Relaxed surfaces of IrMg2 (I4/mmm)

Miller indices refer to the conventional cell with roughly a = 3.2 Å, c = 10.0 Å. A slab's termination, or an adsorbate's site, needn't be the most stable one. Unless it was free, the lattice is the bulk crystal's, which may come from another functional.

A (001) slab (2 Ir and 4 Mg atoms), relaxed in r2SCAN:
6
Lattice="3.216 0 0 0 3.216 0 0 0 21.9283" pbc="T T F"
Mg 0 0 7.193
Ir 1.608 1.608 8.61
Mg 0 0 10.007
Mg 1.608 1.608 11.921
Ir 0 0 13.319
Mg 1.608 1.608 14.735

A (001) slab with H added as an adsorbate (1 H, 8 Ir and 16 Mg atoms), relaxed in r2SCAN with the first 12 atoms held:
25
Lattice="6.432 0 0 0 6.432 0 0 0 21.9283" pbc="T T F"
Mg 0 0 5.943
Mg 3.216 0 5.943
Mg 0 3.216 5.943
Mg 3.216 3.216 5.943
Ir 1.608 1.608 7.36
Ir 4.824 1.608 7.36
Ir 1.608 4.824 7.36
Ir 4.824 4.824 7.36
Mg 0 0 8.757
Mg 3.216 0 8.757
Mg 0 3.216 8.757
Mg 3.216 3.216 8.757
Mg 1.59 1.59 10.675
Mg 4.842 1.59 10.675
Mg 1.59 4.842 10.675
Mg 4.842 4.842 10.675
Ir 3.216 3.216 12.041
Ir 3.216 0 12.08
Ir 0 3.216 12.08
Ir 0 0.001 12.191
Mg 1.644 1.644 13.493
Mg 4.788 1.644 13.493
Mg 1.645 4.788 13.493
Mg 4.787 4.788 13.493
H 0 0.003 13.866

A (001) slab with CO added as an adsorbate (1 C, 8 Ir, 16 Mg and 1 O atoms), relaxed in r2SCAN with the first 12 atoms held:
26
Lattice="6.432 0 0 0 6.432 0 0 0 21.9283" pbc="T T F"
Mg 0 0 5.943
Mg 3.216 0 5.943
Mg 0 3.216 5.943
Mg 3.216 3.216 5.943
Ir 1.608 1.608 7.36
Ir 4.824 1.608 7.36
Ir 1.608 4.824 7.36
Ir 4.824 4.824 7.36
Mg 0 0 8.757
Mg 3.216 0 8.757
Mg 0 3.216 8.757
Mg 3.216 3.216 8.757
Mg 1.58 1.58 10.701
Mg 4.851 1.58 10.701
Mg 1.58 4.851 10.701
Mg 4.851 4.851 10.701
Ir 3.215 3.215 12.021
Ir 6.431 3.215 12.111
Ir 3.215 6.431 12.111
Ir 6.431 6.431 12.534
Mg 1.728 1.728 13.552
Mg 4.702 1.728 13.553
Mg 1.728 4.702 13.553
Mg 4.702 4.702 13.553
C -0.001 -0.001 14.376
O 6.429 6.429 15.565

A (001) slab (8 Ir and 16 Mg atoms), relaxed in r2SCAN with the first 12 atoms held:
24
Lattice="6.432 0 0 0 6.432 0 0 0 21.9283" pbc="T T F"
Mg 0 0 5.943
Mg 3.216 0 5.943
Mg 0 3.216 5.943
Mg 3.216 3.216 5.943
Ir 1.608 1.608 7.36
Ir 4.824 1.608 7.36
Ir 1.608 4.824 7.36
Ir 4.824 4.824 7.36
Mg 0 0 8.757
Mg 3.216 0 8.757
Mg 0 3.216 8.757
Mg 3.216 3.216 8.757
Mg 1.608 1.608 10.651
Mg 4.824 1.608 10.651
Mg 1.608 4.824 10.651
Mg 4.824 4.824 10.651
Ir 3.215 3.215 12.04
Ir 6.431 3.215 12.04
Ir 3.215 6.431 12.04
Ir 6.431 6.431 12.039
Mg 1.607 1.607 13.461
Mg 4.823 1.606 13.462
Mg 1.606 4.823 13.462
Mg 4.823 4.823 13.462
